Relaxed structures: LaNi2O4

In LaNi2O4, one La atom in 4 was replaced by K, Sr or Zr. All runs used one cell of 28 atoms, in which the atoms and the lattice relaxed.

LaNi2O4 (C2/c), spin-polarized, relaxed in r2SCAN:
{"group": "C2/c", "cell": {"a": 8.189, "b": 9.688, "c": 5.793, "beta": 134.96}, "sites": [["La", "4e", 0, 0.375, 0.75], ["Ni", "4a", 0, 0, 0], ["Ni", "4d", 0.25, 0.25, 0.5], ["O", "8f", 0.1422, 0.1721, 0.1196], ["O", "8f", 0.2273, 0.4221, 0.3346]]}

LaNi2O4 (started in C2/c), spin-polarized, relaxed in PBEsol (doubtful: it relaxed to a cell whose proportions differ from the given one's by over 8%):
{"group": "I4_1/a", "origin": 2, "cell": {"a": 5.756, "c": 9.624}, "sites": [["La", "4b", 0, 0.25, 0.625], ["Ni", "8c", 0, 0, 0], ["O", "16f", 0.1458, 0.0224, 0.829]]}

K substituting for La in LaNi2O4 (C2/c), 1 in 4, spin-polarized, relaxed in r2SCAN:
{"group": "C2", "cell": {"a": 8.332, "b": 9.586, "c": 8.328, "beta": 90.49}, "sites": [["K", "2b", 0, 0.9984, 0.5], ["La", "2a", 0, 0.5023, 0], ["La", "4c", 0.2413, 0.7508, 0.737], ["Ni", "4c", 0.1007, 0.3691, 0.6247], ["Ni", "4c", 0.1144, 0.1291, 0.8932], ["Ni", "4c", 0.1347, 0.8802, 0.1294], ["Ni", "4c", 0.1406, 0.6206, 0.3705], ["O", "4c", 0.0244, 0.2041, 0.7098], ["O", "4c", 0.0553, 0.9528, 0.8232], ["O", "4c", 0.059, 0.7048, 0.1916], ["O", "4c", 0.0759, 0.4526, 0.2813], ["O", "4c", 0.1772, 0.542, 0.56], ["O", "4c", 0.1873, 0.3028, 0.9581], ["O", "4c", 0.2163, 0.7875, 0.4552], ["O", "4c", 0.2177, 0.0531, 0.0723]]}

K substituting for La in LaNi2O4 (C2/c), 1 in 4, spin-polarized, relaxed in PBEsol (doubtful: it relaxed to a cell whose proportions differ from the given one's by over 8%):
{"group": "C2", "cell": {"a": 8.252, "b": 9.543, "c": 8.236, "beta": 90.09}, "sites": [["K", "2a", 0, 0.4988, 0], ["La", "2b", 0, 0.0006, 0.5], ["La", "4c", 0.2418, 0.7494, 0.7627], ["Ni", "4c", 0.1124, 0.1283, 0.8682], ["Ni", "4c", 0.1212, 0.3719, 0.6093], ["Ni", "4c", 0.1298, 0.6215, 0.3755], ["Ni", "4c", 0.1352, 0.8788, 0.1314], ["O", "4c", 0.0318, 0.2923, 0.7877], ["O", "4c", 0.0491, 0.7952, 0.3137], ["O", "4c", 0.0624, 0.5469, 0.681], ["O", "4c", 0.071, 0.047, 0.2158], ["O", "4c", 0.1856, 0.9571, 0.9387], ["O", "4c", 0.1897, 0.2006, 0.5338], ["O", "4c", 0.2083, 0.7121, 0.0497], ["O", "4c", 0.2162, 0.4492, 0.4276]]}

Sr substituting for La in LaNi2O4 (C2/c), 1 in 4, spin-polarized, relaxed in r2SCAN:
{"group": "C2", "cell": {"a": 8.262, "b": 9.635, "c": 8.223, "beta": 90.37}, "sites": [["La", "2a", 0, 0.4986, 0], ["La", "4c", 0.2461, 0.7511, 0.7462], ["Ni", "4c", 0.1129, 0.3725, 0.6222], ["Ni", "4c", 0.1151, 0.1272, 0.8868], ["Ni", "4c", 0.1294, 0.8766, 0.1251], ["Ni", "4c", 0.1336, 0.6237, 0.3715], ["O", "4c", 0.0331, 0.2033, 0.6947], ["O", "4c", 0.054, 0.7029, 0.1884], ["O", "4c", 0.061, 0.9523, 0.8056], ["O", "4c", 0.0696, 0.453, 0.2875], ["O", "4c", 0.1834, 0.2994, 0.9619], ["O", "4c", 0.1937, 0.5451, 0.5594], ["O", "4c", 0.1979, 0.7947, 0.4556], ["O", "4c", 0.2126, 0.0488, 0.0693], ["Sr", "2b", 0, 0.0001, 0.5]]}

Sr substituting for La in LaNi2O4 (C2/c), 1 in 4, spin-polarized, relaxed in PBEsol (doubtful: it relaxed to a cell whose proportions differ from the given one's by over 8%):
{"group": "C2", "cell": {"a": 8.167, "b": 9.586, "c": 8.162, "beta": 90.04}, "sites": [["La", "2b", 0, 0.0009, 0.5], ["La", "4c", 0.247, 0.7499, 0.7563], ["Ni", "4c", 0.1217, 0.1258, 0.8725], ["Ni", "4c", 0.1236, 0.374, 0.6197], ["Ni", "4c", 0.1254, 0.624, 0.3757], ["Ni", "4c", 0.1283, 0.8762, 0.1273], ["O", "4c", 0.0392, 0.2943, 0.8044], ["O", "4c", 0.0431, 0.7962, 0.3138], ["O", "4c", 0.0633, 0.5459, 0.701], ["O", "4c", 0.0653, 0.0463, 0.2111], ["O", "4c", 0.1887, 0.2034, 0.5374], ["O", "4c", 0.1928, 0.7061, 0.0455], ["O", "4c", 0.2018, 0.955, 0.938], ["O", "4c", 0.211, 0.4528, 0.4337], ["Sr", "2a", 0, 0.4991, 0]]}

Zr substituting for La in LaNi2O4 (C2/c), 1 in 4, spin-polarized, relaxed in r2SCAN:
{"group": "C2", "cell": {"a": 8.021, "b": 9.596, "c": 8.05, "beta": 90.48}, "sites": [["La", "2a", 0, 0.5012, 0], ["La", "4c", 0.24, 0.2501, 0.2493], ["Ni", "4c", 0.1195, 0.6277, 0.3813], ["Ni", "4c", 0.1224, 0.8734, 0.1311], ["Ni", "4c", 0.1276, 0.1218, 0.8581], ["Ni", "4c", 0.1411, 0.3767, 0.616], ["O", "4c", 0.033, 0.7022, 0.1894], ["O", "4c", 0.0513, 0.1965, 0.6584], ["O", "4c", 0.0564, 0.4528, 0.3023], ["O", "4c", 0.0581, 0.9554, 0.76], ["O", "4c", 0.1624, 0.8066, 0.4658], ["O", "4c", 0.1848, 0.2939, 0.9509], ["O", "4c", 0.2021, 0.0442, 0.0578], ["O", "4c", 0.2387, 0.5476, 0.5594], ["Zr", "2b", 0, 0.001, 0.5]]}

Zr substituting for La in LaNi2O4 (C2/c), 1 in 4, spin-polarized, relaxed in PBEsol (doubtful: it relaxed to a cell whose proportions differ from the given one's by over 8%):
{"group": "C2", "cell": {"a": 7.955, "b": 9.548, "c": 8.008, "beta": 90.62}, "sites": [["La", "2a", 0, 0.5009, 0], ["La", "4c", 0.2389, 0.2499, 0.2511], ["Ni", "4c", 0.1169, 0.6283, 0.3805], ["Ni", "4c", 0.1208, 0.8731, 0.1287], ["Ni", "4c", 0.1292, 0.1217, 0.8583], ["Ni", "4c", 0.1405, 0.3765, 0.6165], ["O", "4c", 0.0302, 0.703, 0.1879], ["O", "4c", 0.0516, 0.1964, 0.6588], ["O", "4c", 0.0545, 0.4533, 0.2988], ["O", "4c", 0.0589, 0.9555, 0.7604], ["O", "4c", 0.1619, 0.8071, 0.4653], ["O", "4c", 0.1862, 0.2931, 0.9532], ["O", "4c", 0.2019, 0.0439, 0.0572], ["O", "4c", 0.2376, 0.5474, 0.558], ["Zr", "2b", 0, 0.0006, 0.5]]}
